Relaxed structures from a DFT study of interstitial H next to interstitial N in AlN (P63mc)

They can include metastable forms and reference structures, such as a clean host or a free molecule. Learned potentials proposed many of the starting structures, and made any amorphous part.

A periodic cell (Al150HN151, charge +1, net moment 1 μB), relaxed in HSE06:
302
Lattice="15.5237 0 0 -7.7618 13.4439 0 0 0 14.9044" pbc="T T T"
Al 3.104 7.164 0.001
Al 4.657 9.853 0
Al 7.76 9.862 -0.001
Al 6.207 12.553 -0.001
H 1.89 13.209 1.336
N 2.902 13.074 1.458
N -0.001 1.786 1.895
N 3.106 1.788 1.896
N 6.213 1.786 1.897
N 9.281 1.878 1.876
N 12.467 1.869 1.874
N -1.536 4.497 1.888
N 1.555 4.469 1.895
N 4.656 4.47 1.895
N 7.744 4.503 1.889
N 10.868 4.499 1.892
N -0.01 7.134 1.891
N 3.105 7.145 1.9
N 6.213 7.149 1.893
N -3.104 7.176 1.896
N 9.311 7.177 1.895
N 1.507 9.746 1.898
N 4.686 9.782 1.901
N -4.658 9.864 1.897
N -1.552 9.856 1.902
N 7.76 9.859 1.902
N -6.208 12.55 1.895
N -3.103 12.55 1.894
N 0.039 12.528 1.91
N 6.191 12.54 1.907
N 3.073 12.008 2.249
Al 1.555 0.897 2.483
Al 4.655 0.897 2.484
Al 7.759 0.911 2.497
Al 13.974 0.903 2.488
Al 10.89 1.199 2.508
Al 0.003 3.582 2.479
Al 3.105 3.578 2.483
Al 6.207 3.585 2.48
Al 12.445 3.645 2.48
Al 9.29 3.651 2.481
Al -1.558 6.271 2.485
Al 1.55 6.255 2.483
Al 4.66 6.258 2.483
Al 7.762 6.28 2.485
Al 10.866 6.292 2.481
Al -0.041 8.891 2.492
Al 3.104 8.922 2.495
Al 6.237 8.914 2.491
Al -3.112 8.965 2.485
Al 9.317 8.967 2.485
Al -1.572 11.649 2.485
Al -4.657 11.653 2.483
Al 7.78 11.652 2.486
Al 4.82 11.49 2.601
Al 1.359 11.413 2.654
N 10.868 0.885 4.347
N 1.552 0.894 4.38
N 4.658 0.893 4.381
N 7.765 0.888 4.389
N 13.968 0.889 4.385
N -0.003 3.581 4.377
N 3.105 3.58 4.381
N 6.212 3.581 4.378
N 9.315 3.584 4.378
N 12.416 3.582 4.377
N -1.559 6.268 4.382
N 1.549 6.266 4.382
N 4.659 6.267 4.382
N 7.765 6.271 4.382
N 10.865 6.276 4.378
N -0.009 8.945 4.392
N 6.214 8.949 4.39
N -3.107 8.962 4.382
N 3.102 8.954 4.397
N 9.315 8.963 4.381
N -1.556 11.649 4.382
N 7.765 11.65 4.383
N -4.657 11.651 4.379
N 1.504 11.604 4.488
N 4.694 11.616 4.457
Al 0.004 1.792 4.967
Al 3.105 1.79 4.969
Al 6.205 1.794 4.97
Al 9.308 1.794 4.977
Al 12.429 1.792 4.979
Al -1.55 4.478 4.97
Al 1.552 4.473 4.968
Al 4.657 4.475 4.968
Al 7.759 4.481 4.97
Al 10.866 4.487 4.966
Al -3.107 7.17 4.97
Al -0.006 7.151 4.978
Al 3.105 7.152 4.973
Al 6.212 7.157 4.976
Al 9.314 7.172 4.969
Al 1.542 9.804 5.035
Al 4.663 9.819 5.016
Al -4.658 9.859 4.97
Al -1.558 9.853 4.976
Al 7.765 9.855 4.974
Al -6.205 12.547 4.971
Al -3.111 12.547 4.971
Al -0.029 12.549 5.017
Al 3.103 12.521 4.963
Al 6.232 12.548 5.005
N 0.001 1.792 6.862
N 3.105 1.79 6.865
N 6.208 1.792 6.864
N 9.318 1.789 6.867
N 12.415 1.789 6.868
N -1.552 4.479 6.863
N 1.552 4.477 6.864
N 4.657 4.477 6.864
N 7.76 4.48 6.863
N 10.866 4.484 6.859
N -3.105 7.171 6.865
N -0.002 7.163 6.871
N 3.104 7.161 6.869
N 6.209 7.165 6.87
N 9.313 7.171 6.865
N 1.551 9.839 6.911
N 4.656 9.845 6.899
N -4.658 9.86 6.866
N -1.553 9.858 6.871
N 7.761 9.858 6.869
N -6.209 12.547 6.866
N -3.106 12.546 6.867
N -0.01 12.549 6.898
N 3.103 12.547 6.863
N 6.215 12.548 6.89
Al 9.315 3.591 7.445
Al 12.417 3.59 7.446
Al 1.553 0.895 7.453
Al 4.655 0.895 7.454
Al 7.755 0.901 7.458
Al 10.866 0.891 7.462
Al 13.978 0.899 7.455
Al 0.001 3.584 7.451
Al 3.104 3.582 7.452
Al 6.207 3.585 7.452
Al -1.556 6.271 7.454
Al 1.551 6.266 7.457
Al 4.658 6.267 7.456
Al 7.763 6.273 7.453
Al 10.866 6.277 7.45
Al 3.107 8.943 7.478
Al -3.108 8.962 7.455
Al -0.012 8.95 7.471
Al 6.217 8.954 7.465
Al 9.315 8.963 7.454
Al -1.563 11.647 7.467
Al 1.551 11.647 7.461
Al 4.657 11.648 7.459
Al 7.77 11.648 7.462
Al -4.658 11.651 7.455
N 1.553 0.896 9.35
N 7.755 0.901 9.347
N 13.977 0.9 9.345
N 0 3.586 9.347
N 3.104 3.584 9.349
N 6.208 3.586 9.348
N 9.313 3.596 9.337
N 12.419 3.595 9.337
N -1.554 6.276 9.348
N 7.762 6.278 9.348
N 10.866 6.28 9.345
N 4.656 0.896 9.351
N 10.866 0.898 9.364
N 1.552 6.272 9.353
N 4.657 6.272 9.352
N -3.107 8.965 9.351
N -0.008 8.959 9.36
N 3.106 8.954 9.364
N 6.214 8.961 9.357
N 9.314 8.966 9.35
N -1.558 11.649 9.358
N -4.658 11.653 9.352
N 1.555 11.654 9.366
N 4.654 11.654 9.364
N 7.766 11.65 9.354
Al 0.005 1.796 9.936
Al 3.104 1.793 9.936
Al 6.204 1.797 9.937
Al 9.3 1.808 9.913
Al 12.432 1.807 9.913
Al -1.55 4.486 9.93
Al 1.553 4.48 9.936
Al 4.656 4.48 9.937
Al 7.758 4.488 9.929
Al 10.866 4.49 9.925
Al -3.106 7.173 9.934
Al -0.001 7.166 9.939
Al 3.105 7.162 9.945
Al 6.209 7.168 9.938
Al 9.314 7.174 9.934
Al 1.55 9.849 9.931
Al -4.658 9.861 9.938
Al -1.558 9.858 9.942
Al 4.659 9.851 9.932
Al 7.765 9.859 9.941
Al -6.207 12.55 9.939
Al -3.109 12.55 9.94
Al 3.105 12.549 9.948
Al -0.009 12.552 9.927
Al 6.218 12.553 9.926
N 0.004 1.796 11.833
N 3.105 1.794 11.834
N 6.206 1.796 11.835
N 9.288 1.822 11.8
N 12.443 1.82 11.799
N -1.546 4.491 11.826
N 1.554 4.482 11.833
N 4.655 4.482 11.834
N 7.753 4.494 11.825
N 10.867 4.493 11.822
N -3.105 7.177 11.831
N 0.002 7.17 11.834
N 3.104 7.168 11.84
N 6.206 7.172 11.834
N 9.313 7.177 11.831
N 1.551 9.849 11.826
N -4.658 9.863 11.835
N -1.554 9.862 11.838
N 4.658 9.852 11.828
N 7.761 9.864 11.838
N -6.208 12.551 11.837
N -3.107 12.551 11.838
N -0.01 12.555 11.825
N 6.22 12.556 11.823
N 3.107 12.563 11.88
Al 10.865 0.975 12.323
Al 1.554 0.9 12.419
Al 4.655 0.9 12.42
Al 7.758 0.904 12.408
Al 13.975 0.905 12.408
Al 0.001 3.589 12.416
Al 3.104 3.586 12.419
Al 6.208 3.59 12.416
Al 9.307 3.613 12.399
Al 12.424 3.608 12.404
Al -1.553 6.28 12.414
Al 1.552 6.272 12.421
Al 4.657 6.273 12.421
Al 7.76 6.283 12.414
Al 10.866 6.285 12.414
Al -3.107 8.966 12.42
Al -0.005 8.958 12.417
Al 3.104 8.958 12.419
Al 6.213 8.96 12.419
Al 9.314 8.968 12.42
Al 1.522 11.634 12.379
Al 4.692 11.636 12.379
Al -4.658 11.654 12.421
Al -1.56 11.653 12.417
Al 7.767 11.656 12.421
N 10.862 1.016 14.189
N 1.551 0.899 14.318
N 4.66 0.898 14.318
N 7.772 0.896 14.319
N 13.963 0.9 14.314
N -0.001 3.587 14.315
N 3.105 3.584 14.316
N 6.211 3.586 14.316
N 9.306 3.63 14.297
N 12.424 3.618 14.301
N -1.553 6.284 14.31
N 1.552 6.272 14.319
N 4.657 6.273 14.319
N 7.759 6.289 14.311
N 10.866 6.292 14.312
N -3.106 8.97 14.318
N -0.002 8.963 14.314
N 3.105 8.964 14.323
N 6.208 8.967 14.316
N 9.312 8.972 14.318
N 1.551 11.646 14.28
N 4.67 11.649 14.291
N -4.658 11.656 14.319
N -1.551 11.653 14.322
N 7.757 11.658 14.323
Al 3.124 12.631 14.498
Al 0 1.796 14.9
Al 3.105 1.794 14.902
Al 6.21 1.795 14.901
Al 12.424 1.832 14.866
Al 9.305 1.853 14.856
Al -1.545 4.497 14.894
Al 1.554 4.479 14.902
Al 4.655 4.479 14.902
Al 7.751 4.504 14.895
Al 10.868 4.505 14.89
Al -3.104 7.178 14.899
Al 0 7.167 14.897
Al 6.207 7.172 14.9
Al 9.311 7.18 14.899
Al -4.658 9.864 14.902
Al -1.553 9.856 14.902
Al 1.55 9.851 14.9
Al -0.001 12.539 14.885
Al -6.209 12.552 14.9
Al -3.108 12.551 14.899

A periodic cell (Al150HN151), relaxed in HSE06:
302
Lattice="15.5237 0 0 -7.7618 13.4439 0 0 0 14.9044" pbc="T T T"
Al -0.011 1.788 -0.001
Al 3.104 1.791 0.001
Al 6.218 1.789 0.001
Al -1.553 4.484 -0.001
Al 1.551 4.477 0.001
Al 4.656 4.478 0.001
Al 7.757 4.493 0
Al -3.104 7.173 0
Al 3.104 7.17 0.002
Al 6.208 7.171 -0.001
Al 9.313 7.175 0
Al -4.657 9.861 0.002
Al -1.55 9.856 0
Al 7.759 9.86 0
Al -6.211 12.549 0
Al -3.103 12.549 0
Al 6.197 12.544 -0.001
H 1.931 13.221 1.184
N 2.937 13.081 1.284
N -0.005 1.783 1.899
N 3.105 1.788 1.899
N 6.213 1.785 1.901
N 9.294 1.85 1.909
N 12.441 1.828 1.9
N -1.547 4.488 1.896
N 1.552 4.473 1.899
N 4.656 4.475 1.899
N 7.752 4.496 1.897
N 10.867 4.494 1.899
N -3.103 7.175 1.899
N -0.004 7.152 1.896
N 3.104 7.163 1.901
N 6.21 7.159 1.896
N 9.313 7.175 1.899
N 1.531 9.813 1.896
N 4.677 9.821 1.894
N -4.656 9.861 1.899
N -1.549 9.859 1.902
N 7.761 9.858 1.901
N -6.21 12.547 1.898
N -3.098 12.547 1.898
N 0.044 12.532 1.91
N 6.188 12.534 1.905
Al 1.551 0.895 2.484
Al 4.658 0.896 2.485
Al 7.77 0.907 2.501
Al 13.962 0.894 2.492
Al 10.886 1 2.538
Al -0.002 3.58 2.482
Al 3.104 3.58 2.485
Al 6.211 3.584 2.483
Al 9.302 3.619 2.494
Al 12.428 3.607 2.488
Al -1.555 6.271 2.485
Al 1.552 6.265 2.484
Al 4.657 6.267 2.484
Al 7.762 6.278 2.486
Al 10.867 6.283 2.484
Al -0.015 8.928 2.489
Al 6.222 8.937 2.488
Al -3.106 8.965 2.486
Al 3.106 8.954 2.492
Al 9.316 8.966 2.486
Al -4.655 11.652 2.484
Al -1.551 11.653 2.487
Al 7.766 11.651 2.486
N 3.095 12.32 2.501
Al 4.745 11.549 2.609
Al 1.459 11.508 2.661
N 1.552 0.895 4.382
N 4.656 0.895 4.383
N 7.763 0.891 4.399
N 13.967 0.891 4.393
N 10.866 0.96 4.428
N -0.001 3.582 4.38
N 3.104 3.581 4.382
N 6.209 3.584 4.381
N 9.307 3.603 4.392
N 12.423 3.598 4.387
N -1.556 6.273 4.382
N 1.55 6.267 4.383
N 4.658 6.268 4.383
N 7.762 6.276 4.383
N 10.866 6.281 4.382
N -0.008 8.944 4.39
N 6.214 8.948 4.389
N -3.106 8.964 4.383
N 3.102 8.956 4.397
N 9.315 8.964 4.383
N -4.658 11.651 4.381
N -1.562 11.651 4.385
N 7.769 11.651 4.385
N 1.48 11.592 4.521
N 4.713 11.602 4.485
Al 3.1 12.549 4.872
Al 0.001 1.791 4.967
Al 3.103 1.791 4.97
Al 6.205 1.794 4.97
Al 9.305 1.814 4.99
Al 12.428 1.811 4.992
Al -1.549 4.484 4.97
Al 1.552 4.475 4.969
Al 4.656 4.476 4.969
Al 7.755 4.488 4.972
Al 10.866 4.49 4.969
Al -3.105 7.172 4.969
Al -0.005 7.156 4.974
Al 3.104 7.157 4.97
Al 6.211 7.161 4.973
Al 9.314 7.173 4.969
Al 1.539 9.811 5.034
Al 4.665 9.824 5.018
Al -4.658 9.86 4.969
Al -1.554 9.856 4.972
Al 7.762 9.857 4.971
Al -6.206 12.547 4.97
Al -3.111 12.547 4.971
Al -0.031 12.549 5.02
Al 6.229 12.546 5.007
N 3.103 12.55 6.835
N 0.005 1.795 6.863
N 3.104 1.791 6.867
N 6.201 1.796 6.865
N 9.304 1.801 6.883
N 12.426 1.8 6.884
N -1.549 4.483 6.866
N 1.552 4.477 6.867
N 4.655 4.478 6.866
N 7.755 4.485 6.867
N 10.866 4.488 6.864
N -3.105 7.171 6.867
N -0.002 7.162 6.87
N 3.104 7.157 6.868
N 6.208 7.165 6.87
N 9.313 7.172 6.867
N 1.55 9.831 6.914
N 4.657 9.837 6.903
N -4.658 9.859 6.867
N -1.554 9.857 6.869
N 7.762 9.857 6.868
N -6.207 12.547 6.867
N -3.109 12.547 6.868
N -0.019 12.553 6.903
N 6.222 12.551 6.894
Al 10.865 0.888 7.434
Al 9.312 3.597 7.448
Al 12.419 3.596 7.449
Al 1.558 11.652 7.431
Al 4.648 11.653 7.431
Al 1.553 0.895 7.454
Al 4.654 0.896 7.455
Al 7.75 0.904 7.456
Al 13.981 0.901 7.454
Al 0.001 3.584 7.453
Al 3.104 3.582 7.454
Al 6.206 3.586 7.454
Al -1.555 6.272 7.455
Al 1.551 6.267 7.456
Al 4.657 6.267 7.456
Al 7.762 6.275 7.455
Al 10.866 6.278 7.453
Al 3.106 8.941 7.472
Al -3.107 8.962 7.455
Al -0.012 8.95 7.467
Al 6.217 8.954 7.463
Al 9.315 8.963 7.454
Al -1.565 11.647 7.464
Al 7.77 11.647 7.46
Al -4.659 11.651 7.456
N 7.748 0.902 9.343
N 10.865 0.898 9.348
N 13.982 0.9 9.341
N 9.312 3.602 9.339
N 12.419 3.6 9.339
N 10.866 6.28 9.35
N 1.553 11.651 9.348
N 4.656 11.651 9.347
N 1.553 0.895 9.352
N 4.654 0.895 9.353
N 0 3.585 9.351
N 3.104 3.583 9.352
N 6.207 3.586 9.351
N -1.554 6.275 9.352
N 1.551 6.27 9.354
N 4.657 6.27 9.353
N 7.762 6.277 9.351
N 3.106 8.947 9.358
N -3.108 8.963 9.352
N -0.012 8.954 9.357
N 6.219 8.957 9.354
N 9.316 8.963 9.352
N -1.563 11.645 9.355
N 7.77 11.646 9.352
N -4.658 11.651 9.353
Al 0.003 1.794 9.939
Al 3.104 1.792 9.939
Al 6.204 1.795 9.94
Al 9.299 1.807 9.897
Al 12.432 1.805 9.898
Al -1.552 4.484 9.936
Al 1.552 4.479 9.939
Al 4.656 4.479 9.94
Al 7.759 4.486 9.934
Al 10.866 4.488 9.931
Al -3.106 7.171 9.938
Al -0.002 7.164 9.941
Al 3.104 7.16 9.944
Al 6.209 7.167 9.94
Al 9.314 7.172 9.937
Al 1.549 9.847 9.913
Al 4.66 9.849 9.916
Al -4.658 9.859 9.939
Al -1.558 9.856 9.942
Al 7.766 9.857 9.941
Al -6.208 12.548 9.94
Al -3.109 12.548 9.941
Al 3.105 12.547 9.925
Al -0.009 12.552 9.911
Al 6.218 12.551 9.912
N 0.003 1.794 11.836
N 3.104 1.792 11.837
N 6.205 1.794 11.838
N 9.282 1.82 11.779
N 12.446 1.817 11.78
N -1.549 4.487 11.833
N 1.552 4.479 11.837
N 4.655 4.479 11.837
N 7.754 4.49 11.831
N 10.867 4.486 11.828
N -3.105 7.173 11.835
N 0 7.165 11.837
N 3.104 7.162 11.839
N 6.208 7.167 11.835
N 9.313 7.173 11.835
N 1.55 9.837 11.804
N 4.66 9.84 11.809
N -4.657 9.86 11.837
N -1.553 9.859 11.839
N 7.762 9.86 11.838
N -6.207 12.549 11.838
N -3.108 12.549 11.839
N -0.016 12.555 11.807
N 6.226 12.555 11.806
N 3.108 12.552 11.855
Al 10.862 0.971 12.296
Al 1.515 11.625 12.347
Al 1.552 0.897 12.423
Al 4.656 0.898 12.424
Al 7.764 0.9 12.407
Al 13.968 0.9 12.407
Al -0.001 3.585 12.422
Al 3.104 3.583 12.423
Al 6.209 3.586 12.422
Al 9.308 3.598 12.408
Al 12.422 3.593 12.414
Al -1.553 6.275 12.422
Al 1.552 6.27 12.424
Al 4.657 6.27 12.424
Al 7.761 6.277 12.421
Al 10.866 6.277 12.42
Al -3.106 8.963 12.424
Al -0.001 8.956 12.417
Al 3.104 8.958 12.41
Al 6.212 8.957 12.417
Al 9.314 8.964 12.423
Al 4.699 11.627 12.35
Al -4.658 11.652 12.424
Al -1.556 11.653 12.416
Al 7.766 11.654 12.42
N 10.856 1.013 14.137
N 1.532 11.625 14.226
N 4.691 11.628 14.244
N 1.549 0.897 14.321
N 4.66 0.897 14.322
N 7.776 0.892 14.317
N 13.956 0.893 14.312
N -0.002 3.582 14.32
N 3.104 3.582 14.32
N 6.211 3.583 14.321
N 9.306 3.614 14.307
N 12.421 3.598 14.313
N -1.553 6.277 14.318
N 1.553 6.27 14.321
N 4.656 6.271 14.321
N 7.76 6.282 14.317
N 10.866 6.283 14.318
N -3.104 8.966 14.321
N 0 8.959 14.315
N 3.105 8.963 14.314
N 6.21 8.961 14.314
N 9.314 8.967 14.32
N -4.657 11.653 14.322
N -1.551 11.652 14.32
N 7.758 11.655 14.321
Al 3.128 12.596 14.445
Al 9.325 1.828 14.882
Al 12.396 1.798 14.889
Al 10.867 4.491 14.901
Al 0 7.167 14.903
Al 1.553 9.863 14.896
Al 4.658 9.859 14.899
Al 0.011 12.532 14.886

A periodic cell (Al150HN151, charge -2), relaxed in HSE06:
302
Lattice="15.5237 0 0 -7.7618 13.4439 0 0 0 14.9044" pbc="T T T"
Al 0.002 1.778 0.014
Al 3.096 1.784 0.01
Al 6.207 1.792 0.004
Al 9.316 1.791 0.002
Al 12.423 1.788 0.004
Al -1.551 4.476 0.01
Al 1.551 4.477 0.012
Al 4.656 4.482 0.008
Al 7.761 4.483 0.004
Al 10.869 4.479 0.002
Al -3.104 7.172 0.009
Al 0.001 7.169 0.01
Al 3.107 7.172 0.012
Al 6.212 7.181 0.01
Al -1.554 9.857 0.009
Al 1.557 9.86 0.01
Al 4.671 9.863 0.014
Al 0.002 12.546 0.002
Al 3.11 12.545 0.004
N 7.791 9.84 1.82
N -6.179 12.531 1.82
N 6.161 12.575 1.829
N 0.004 1.777 1.911
N 3.099 1.784 1.899
N 6.21 1.796 1.897
N 9.31 1.795 1.896
N 12.412 1.798 1.892
N -1.551 4.479 1.906
N 1.55 4.479 1.906
N 4.656 4.481 1.9
N 7.759 4.478 1.897
N 10.866 4.478 1.895
N 9.317 7.144 1.869
N -3.105 7.173 1.905
N 0 7.17 1.905
N 3.105 7.172 1.907
N 6.213 7.178 1.899
N -4.652 9.855 1.875
N -1.555 9.857 1.905
N 1.555 9.858 1.906
N 4.672 9.862 1.911
N 0.002 12.549 1.895
N -3.082 12.557 1.868
N 3.096 12.55 1.892
Al 9.309 8.948 2.45
Al -4.648 11.662 2.45
Al 1.543 0.838 2.535
Al 4.653 0.896 2.484
Al 7.76 0.897 2.485
Al 10.867 0.895 2.487
Al 13.97 0.88 2.512
Al 0.001 3.566 2.5
Al 3.102 3.574 2.491
Al 6.207 3.586 2.487
Al 9.313 3.586 2.485
Al 12.416 3.58 2.491
Al -1.555 6.273 2.494
Al 1.554 6.272 2.495
Al 4.665 6.281 2.491
Al 7.759 6.277 2.484
Al 10.863 6.271 2.484
Al -3.123 8.973 2.511
Al -0.002 8.965 2.494
Al 3.121 8.97 2.5
Al 6.255 8.998 2.535
Al -1.552 11.655 2.484
Al 1.555 11.656 2.491
Al 4.67 11.659 2.512
Al 7.722 11.673 2.463
N 7.106 11.15 4.168
N 7.868 12.469 4.168
N 9.323 8.84 4.317
N -4.547 11.704 4.317
N 4.685 0.918 4.386
N 7.757 0.9 4.385
N 10.826 0.919 4.387
N 1.637 0.976 4.417
N 13.87 0.991 4.393
N -0.005 3.582 4.393
N 3.116 3.61 4.386
N 6.209 3.585 4.388
N 9.308 3.586 4.385
N 12.397 3.614 4.386
N 7.756 6.238 4.386
N -1.561 6.282 4.39
N 1.547 6.277 4.391
N 4.641 6.25 4.386
N 10.872 6.255 4.38
N 6.182 8.848 4.417
N -3.15 8.988 4.404
N -0.012 8.965 4.39
N 3.104 8.968 4.393
N -1.533 11.655 4.38
N 1.516 11.655 4.386
N 4.523 11.691 4.393
Al 6.158 12.577 4.916
Al -0.002 1.739 4.952
Al 3.14 1.829 4.983
Al 6.217 1.8 4.974
Al 9.296 1.802 4.973
Al 12.367 1.831 4.981
Al -1.558 4.479 4.965
Al 1.548 4.475 4.968
Al 4.656 4.481 4.974
Al 7.758 4.47 4.974
Al 10.859 4.486 4.973
Al 6.195 7.12 4.983
Al 9.316 7.126 4.96
Al -3.124 7.193 4.965
Al -0.007 7.173 4.969
Al 3.107 7.176 4.968
Al 7.823 9.758 5.038
Al -4.801 9.941 4.983
Al -1.582 9.863 4.965
Al 1.551 9.864 4.965
Al 4.702 9.886 4.952
Al -6.092 12.544 5.038
Al -3.066 12.567 4.96
Al -0.008 12.551 4.973
Al 3.045 12.572 4.981
H 9.145 10.853 5.426
N 6.216 12.543 6.843
N -0.002 1.796 6.867
N 3.128 1.817 6.888
N 6.215 1.796 6.876
N 9.305 1.797 6.875
N 12.4 1.801 6.883
N -1.559 4.484 6.868
N 1.552 4.484 6.871
N 4.659 4.48 6.876
N 7.761 4.474 6.876
N 10.861 4.48 6.875
N 6.2 7.137 6.888
N -3.108 7.168 6.869
N -0.003 7.171 6.87
N 3.102 7.168 6.871
N 9.314 7.155 6.87
N -4.655 9.857 6.9
N -1.552 9.862 6.869
N 1.546 9.862 6.868
N 4.652 9.858 6.867
N -3.093 12.554 6.87
N -0.002 12.553 6.875
N 3.087 12.559 6.883
N 7.737 9.797 6.953
N -6.169 12.599 6.953
Al 13.971 0.889 7.424
Al -0.005 3.583 7.44
Al -1.556 6.274 7.448
Al -3.108 8.964 7.443
Al -0.003 8.965 7.448
Al 3.104 8.967 7.44
Al 7.783 11.639 7.413
Al 4.663 11.654 7.424
Al 1.561 0.93 7.462
Al 4.661 0.899 7.459
Al 7.76 0.897 7.459
Al 10.858 0.901 7.461
Al 3.107 3.596 7.462
Al 6.208 3.586 7.46
Al 9.312 3.585 7.46
Al 12.416 3.588 7.457
Al 1.549 6.275 7.452
Al 4.648 6.266 7.462
Al 7.761 6.268 7.459
Al 10.866 6.272 7.454
Al 6.184 8.937 7.462
Al 9.317 8.951 7.474
Al -4.646 11.654 7.474
Al -1.552 11.652 7.454
Al 1.548 11.651 7.457
N 13.969 0.898 9.336
N -0.002 3.591 9.345
N -3.096 8.957 9.35
N 3.097 8.961 9.345
N 4.654 11.652 9.336
N 7.762 11.65 9.335
N 1.555 0.919 9.365
N 4.661 0.899 9.358
N 7.762 0.897 9.358
N 10.861 0.899 9.357
N 3.104 3.594 9.36
N 6.207 3.586 9.359
N 9.313 3.584 9.358
N 12.419 3.589 9.355
N -1.552 6.273 9.35
N 1.549 6.275 9.354
N 4.649 6.269 9.36
N 7.761 6.268 9.358
N 10.869 6.27 9.354
N 6.191 8.948 9.365
N 9.323 8.949 9.37
N 0 8.961 9.35
N -4.642 11.65 9.369
N 1.549 11.649 9.355
N -1.548 11.65 9.354
Al -0.005 1.797 9.926
Al 3.107 1.799 9.939
Al 6.21 1.793 9.942
Al 9.314 1.792 9.943
Al 12.421 1.791 9.927
Al -1.551 4.482 9.936
Al 1.548 4.482 9.939
Al 4.654 4.482 9.947
Al 7.761 4.48 9.942
Al 10.868 4.48 9.94
Al -3.103 7.169 9.934
Al -0.002 7.17 9.937
Al 3.101 7.173 9.939
Al 6.204 7.164 9.939
Al 9.315 7.162 9.941
Al -4.65 9.854 9.931
Al -1.551 9.857 9.934
Al 1.552 9.856 9.936
Al 4.65 9.86 9.926
Al 7.756 9.855 9.908
Al -3.098 12.55 9.941
Al 0.001 12.547 9.94
Al 3.107 12.546 9.927
Al 6.212 12.546 9.912
Al -6.21 12.554 9.908
N -0.003 1.798 11.822
N 3.109 1.797 11.833
N 6.212 1.794 11.837
N 9.313 1.792 11.838
N 12.417 1.794 11.824
N -1.551 4.481 11.836
N 1.55 4.482 11.839
N 4.656 4.481 11.843
N 7.761 4.478 11.837
N 10.867 4.478 11.836
N -3.101 7.166 11.832
N 0 7.169 11.838
N 3.103 7.171 11.839
N 6.207 7.163 11.833
N 9.315 7.159 11.833
N -4.649 9.853 11.823
N -1.548 9.857 11.832
N 1.553 9.856 11.836
N 4.65 9.858 11.822
N 7.761 9.855 11.812
N -6.207 12.55 11.812
N 0.003 12.548 11.835
N 3.102 12.548 11.824
N 6.205 12.55 11.812
N -3.095 12.551 11.833
Al 1.55 0.897 12.404
Al 4.657 0.899 12.421
Al 7.762 0.895 12.424
Al 10.869 0.894 12.417
Al 13.972 0.897 12.407
Al -0.001 3.58 12.428
Al 3.103 3.584 12.429
Al 6.209 3.585 12.427
Al 9.315 3.584 12.424
Al 12.421 3.582 12.421
Al -1.552 6.272 12.427
Al 1.552 6.273 12.428
Al 4.657 6.275 12.429
Al 7.759 6.272 12.421
Al 10.87 6.271 12.421
Al -3.102 8.96 12.419
Al 0.002 8.962 12.427
Al 3.108 8.965 12.428
Al 6.207 8.963 12.404
Al 9.316 8.961 12.397
Al -4.655 11.65 12.397
Al -1.549 11.649 12.421
Al 4.656 11.649 12.407
Al 1.556 11.65 12.421
Al 7.761 11.651 12.392
N 1.551 0.9 14.293
N 4.657 0.9 14.311
N 7.761 0.896 14.318
N 10.867 0.896 14.311
N 13.971 0.906 14.294
N 0.001 3.58 14.325
N 3.103 3.584 14.324
N 6.209 3.585 14.32
N 9.314 3.585 14.318
N 12.42 3.584 14.316
N -1.55 6.271 14.324
N 1.553 6.273 14.325
N 4.657 6.275 14.324
N 7.758 6.271 14.312
N 10.874 6.269 14.313
N -3.097 8.958 14.311
N 0.003 8.961 14.324
N 3.109 8.964 14.325
N 6.205 8.961 14.293
N 9.326 8.953 14.283
N -4.644 11.645 14.283
N -1.545 11.646 14.313
N 1.553 11.65 14.316
N 4.648 11.646 14.294
N 7.758 11.653 14.278
Al 9.315 7.167 14.89
Al -4.657 9.858 14.89
Al 7.769 9.856 14.871
Al -6.204 12.542 14.871
Al -3.102 12.548 14.889
Al 6.201 12.552 14.879
